Relaxed surfaces of MoGe2 (P6222)

Miller indices refer to the conventional cell with roughly a = 4.8 Å, c = 13.8 Å. A slab's termination, or an adsorbate's site, needn't be the most stable one. Unless it was free, the lattice is the bulk crystal's, which may come from another functional.

A (0001) slab (12 Ge and 6 Mo atoms), relaxed in r2SCAN with the first 9 atoms held:
18
Lattice="4.7223 0 0 -2.3611 4.0896 0 0 0 26.2544" pbc="T T F"
Ge 1.109 0.627 5.997
Ge 1.252 3.462 5.997
Mo -1.181 2.045 6.349
Mo 0 0 8.417
Ge 2.283 1.343 8.38
Ge 0.078 2.747 8.38
Mo 2.361 0 10.71
Ge 0 1.32 10.71
Ge 2.361 2.77 10.71
Mo 0 0 13.03
Ge 2.387 1.367 13.035
Ge -0.026 2.722 13.035
Mo 1.181 2.045 15.279
Ge 3.556 0.674 15.385
Ge -1.195 3.416 15.385
Mo 0 0 17.546
Ge 2.296 1.405 17.752
Ge 0.065 2.685 17.752

A (0001) slab (12 Ge and 6 Mo atoms), relaxed in r2SCAN with the first 9 atoms held:
18
Lattice="4.7223 0 0 -2.3611 4.0896 0 0 0 26.2544" pbc="T T F"
Ge 2.297 1.404 5.991
Ge 0.064 2.685 5.991
Mo 0 0 6.194
Ge 3.557 0.676 8.358
Ge -1.196 3.414 8.358
Mo 1.181 2.045 8.455
Mo 0 0 10.71
Ge 2.362 1.364 10.71
Ge -0.001 2.726 10.71
Mo 2.361 0 13.028
Ge -0.008 1.332 13.036
Ge 2.369 2.758 13.036
Mo 0 0 15.323
Ge 2.282 1.342 15.366
Ge 0.079 2.748 15.366
Mo -1.181 2.045 17.395
Ge 1.109 0.627 17.747
Ge 1.252 3.462 17.747

A (0001) slab with H added as an adsorbate (36 Ge, 1 H and 18 Mo atoms), relaxed in r2SCAN with the first 27 atoms held:
55
Lattice="0 8.1792 0 -7.0834 4.0896 0 0 0 26.2544" pbc="T T F"
Ge -2.425 1.404 5.991
Ge -4.786 5.494 5.991
Ge -0.064 5.494 5.991
Ge -7.019 6.775 5.991
Ge -2.297 6.775 5.991
Ge -4.658 10.865 5.991
Mo 0 0 6.194
Mo -2.361 4.09 6.194
Mo -4.722 8.179 6.194
Ge -1.165 0.676 8.358
Ge -1.196 3.414 8.358
Ge -3.526 4.765 8.358
Ge -3.557 7.504 8.358
Ge -5.887 8.855 8.358
Ge -5.918 11.593 8.358
Mo -3.542 2.045 8.455
Mo -5.903 6.134 8.455
Mo -1.181 6.134 8.455
Mo 0 0 10.71
Ge -2.36 1.364 10.71
Ge -0.001 2.726 10.71
Mo -2.361 4.09 10.71
Ge -4.721 5.453 10.71
Ge -2.362 6.815 10.71
Mo -4.722 8.179 10.71
Ge -7.082 9.543 10.71
Ge -4.723 10.905 10.71
Ge -0.009 1.335 13.035
Ge -2.354 2.757 13.036
Mo -4.723 4.09 13.022
Ge -2.369 5.419 13.038
Ge -4.717 6.847 13.039
Mo -7.082 8.186 13.017
Mo -2.365 8.174 13.017
Ge -4.73 9.512 13.038
Ge -7.078 10.941 13.038
Mo -0.015 0.014 15.319
Mo -2.351 4.077 15.32
Mo -4.725 8.18 15.319
Ge -4.642 2.743 15.364
Ge -4.807 5.437 15.364
Ge -0.073 5.433 15.366
Ge -7.038 6.832 15.383
Ge -2.292 6.836 15.366
Ge -2.41 9.527 15.382
Mo -3.55 6.134 17.405
Mo -5.899 10.226 17.405
Mo -1.183 2.045 17.514
Ge -3.48 3.472 17.738
Ge -5.971 4.709 17.738
Ge -1.273 4.728 17.747
Ge -1.093 7.541 17.747
Ge -5.834 7.556 17.742
Ge -3.613 8.805 17.74
H -1.185 2.049 19.237

A (0001) slab with H added as an adsorbate (36 Ge, 1 H and 18 Mo atoms), relaxed in r2SCAN with the first 27 atoms held:
55
Lattice="0 8.1792 0 -7.0834 4.0896 0 0 0 26.2544" pbc="T T F"
Ge -3.47 3.462 5.997
Ge -5.974 4.717 5.997
Ge -1.252 4.717 5.997
Ge -5.831 7.552 5.997
Ge -1.109 7.552 5.997
Ge -3.613 8.807 5.997
Mo -1.181 2.045 6.349
Mo -3.542 6.134 6.349
Mo -5.903 10.224 6.349
Mo 0 0 8.417
Ge -4.644 2.747 8.38
Mo -2.361 4.09 8.417
Ge -4.801 5.433 8.38
Ge -0.078 5.433 8.38
Ge -7.005 6.836 8.38
Ge -2.283 6.836 8.38
Mo -4.722 8.179 8.417
Ge -2.439 9.522 8.38
Ge 0 1.32 10.71
Ge -2.361 2.77 10.71
Mo -4.722 4.09 10.71
Mo 0 4.09 10.71
Ge -2.361 5.409 10.71
Ge -4.722 6.86 10.71
Ge 0 6.86 10.71
Mo -2.361 8.179 10.71
Ge -4.722 9.499 10.71
Ge -2.336 1.365 13.034
Ge -0.023 2.715 13.043
Mo -2.362 4.088 13.036
Ge -4.708 5.455 13.043
Ge -2.381 6.809 13.044
Mo -4.725 8.173 13.035
Mo -0.001 8.175 13.013
Ge -7.065 9.55 13.041
Ge -4.752 10.901 13.036
Mo -5.911 6.125 15.302
Mo -1.183 6.133 15.305
Mo -3.547 10.218 15.268
Ge -1.203 3.412 15.391
Ge -3.532 4.757 15.39
Ge -3.564 7.5 15.392
Ge -5.892 8.846 15.389
Ge -1.175 8.853 15.382
Ge -5.92 11.585 15.388
Mo -2.37 4.078 17.556
Mo -4.73 8.175 17.554
Mo -0.009 8.174 17.6
Ge -2.438 9.572 17.74
Ge -4.655 10.854 17.742
Ge -4.807 5.497 17.769
Ge -0.079 5.492 17.77
Ge -7.02 6.771 17.76
Ge -2.296 6.757 17.773
H -0.005 8.158 19.336

A (0001) slab with S added as an adsorbate (36 Ge, 18 Mo and 1 S atoms), relaxed in r2SCAN with the first 27 atoms held:
55
Lattice="0 8.1792 0 -7.0834 4.0896 0 0 0 26.2544" pbc="T T F"
Ge -3.47 3.462 5.997
Ge -5.974 4.717 5.997
Ge -1.252 4.717 5.997
Ge -5.831 7.552 5.997
Ge -1.109 7.552 5.997
Ge -3.613 8.807 5.997
Mo -1.181 2.045 6.349
Mo -3.542 6.134 6.349
Mo -5.903 10.224 6.349
Mo 0 0 8.417
Ge -4.644 2.747 8.38
Mo -2.361 4.09 8.417
Ge -4.801 5.433 8.38
Ge -0.078 5.433 8.38
Ge -7.005 6.836 8.38
Ge -2.283 6.836 8.38
Mo -4.722 8.179 8.417
Ge -2.439 9.522 8.38
Ge 0 1.32 10.71
Ge -2.361 2.77 10.71
Mo -4.722 4.09 10.71
Mo 0 4.09 10.71
Ge -2.361 5.409 10.71
Ge -4.722 6.86 10.71
Ge 0 6.86 10.71
Mo -2.361 8.179 10.71
Ge -4.722 9.499 10.71
Ge -2.354 1.368 13.044
Ge -0.028 2.724 13.038
Mo -7.081 4.092 13.033
Mo -2.374 4.074 13.047
Ge -4.697 5.455 13.036
Ge -2.387 6.812 13.024
Mo -4.711 8.19 13.04
Ge -7.052 9.547 13.025
Ge -4.727 10.902 13.043
Mo -5.908 6.127 15.29
Mo -1.168 6.155 15.258
Ge -1.147 0.679 15.359
Mo -3.524 2.079 15.409
Ge -5.915 3.435 15.361
Ge -1.186 3.432 15.397
Ge -3.514 4.781 15.393
Ge -3.559 7.507 15.368
Ge -5.882 8.856 15.367
Mo -4.761 8.11 17.523
Mo -2.327 4.151 17.613
Mo -0.016 8.148 17.551
Ge -0.083 5.437 17.709
Ge -2.329 6.733 17.711
Ge -4.798 5.469 17.755
Ge -7.028 6.745 17.757
Ge -2.425 9.348 17.81
Ge -4.856 10.751 17.817
S -3.064 2.851 19.422

A (0001) slab with S added as an adsorbate (36 Ge, 18 Mo and 1 S atoms), relaxed in r2SCAN with the first 27 atoms held:
55
Lattice="0 8.1792 0 -7.0834 4.0896 0 0 0 26.2544" pbc="T T F"
Ge -2.425 1.404 5.991
Ge -4.786 5.494 5.991
Ge -0.064 5.494 5.991
Ge -7.019 6.775 5.991
Ge -2.297 6.775 5.991
Ge -4.658 10.865 5.991
Mo 0 0 6.194
Mo -2.361 4.09 6.194
Mo -4.722 8.179 6.194
Ge -1.165 0.676 8.358
Ge -1.196 3.414 8.358
Ge -3.526 4.765 8.358
Ge -3.557 7.504 8.358
Ge -5.887 8.855 8.358
Ge -5.918 11.593 8.358
Mo -3.542 2.045 8.455
Mo -5.903 6.134 8.455
Mo -1.181 6.134 8.455
Mo 0 0 10.71
Ge -2.36 1.364 10.71
Ge -0.001 2.726 10.71
Mo -2.361 4.09 10.71
Ge -4.721 5.453 10.71
Ge -2.362 6.815 10.71
Mo -4.722 8.179 10.71
Ge -7.082 9.543 10.71
Ge -4.723 10.905 10.71
Ge -0.004 1.329 13.036
Ge -2.352 2.775 13.05
Mo -4.712 4.091 13.035
Mo -0.014 4.091 13.041
Ge -4.714 6.847 13.031
Mo -2.356 8.182 13.041
Ge -4.728 9.509 13.02
Ge -7.076 10.939 13.02
Ge -2.371 5.414 13.052
Ge -4.684 2.732 15.335
Ge -0.047 5.46 15.338
Mo -4.716 8.178 15.295
Mo -7.069 12.254 15.316
Ge -4.791 5.434 15.366
Ge -7 6.835 15.355
Ge -2.301 6.842 15.374
Ge -2.436 9.527 15.351
Mo -2.379 4.104 15.464
Mo -1.141 1.979 17.394
Mo -5.876 10.18 17.439
Mo -3.546 6.132 17.46
Ge -5.946 4.697 17.719
Ge -5.786 7.468 17.711
Ge -1.096 7.512 17.731
Ge -3.555 8.745 17.695
Ge -3.477 3.212 17.8
Ge -1.022 4.602 17.803
S -2.84 4.931 19.362

A (0001) slab with S added as an adsorbate (36 Ge, 18 Mo and 1 S atoms), relaxed in r2SCAN with the first 27 atoms held:
55
Lattice="0 8.1792 0 -7.0834 4.0896 0 0 0 26.2544" pbc="T T F"
Ge -2.425 1.404 5.991
Ge -4.786 5.494 5.991
Ge -0.064 5.494 5.991
Ge -7.019 6.775 5.991
Ge -2.297 6.775 5.991
Ge -4.658 10.865 5.991
Mo 0 0 6.194
Mo -2.361 4.09 6.194
Mo -4.722 8.179 6.194
Ge -1.165 0.676 8.358
Ge -1.196 3.414 8.358
Ge -3.526 4.765 8.358
Ge -3.557 7.504 8.358
Ge -5.887 8.855 8.358
Ge -5.918 11.593 8.358
Mo -3.542 2.045 8.455
Mo -5.903 6.134 8.455
Mo -1.181 6.134 8.455
Mo 0 0 10.71
Ge -2.36 1.364 10.71
Ge -0.001 2.726 10.71
Mo -2.361 4.09 10.71
Ge -4.721 5.453 10.71
Ge -2.362 6.815 10.71
Mo -4.722 8.179 10.71
Ge -7.082 9.543 10.71
Ge -4.723 10.905 10.71
Ge -0.009 1.337 13.035
Ge -2.352 2.752 13.035
Mo -4.722 4.09 13.039
Ge -2.368 5.411 13.035
Ge -4.722 6.852 13.037
Mo -7.076 8.19 13.021
Mo -2.369 8.168 13.021
Ge -4.722 9.507 13.037
Ge -7.077 10.948 13.035
Mo -0.036 0.027 15.324
Ge -4.631 2.734 15.349
Mo -2.325 4.063 15.324
Ge -4.814 5.445 15.349
Ge -0.063 5.432 15.349
Ge -2.298 6.837 15.349
Mo -4.722 8.179 15.334
Ge -7.077 6.833 15.42
Ge -2.367 9.525 15.42
Mo -3.556 6.136 17.394
Mo -5.889 10.222 17.394
Ge -3.532 3.488 17.707
Ge -5.913 4.692 17.707
Ge -1.244 4.8 17.719
Ge -5.831 7.543 17.741
Ge -1.117 7.469 17.719
Ge -3.614 8.816 17.741
Mo -1.181 2.045 17.895
S -1.181 2.045 20.025
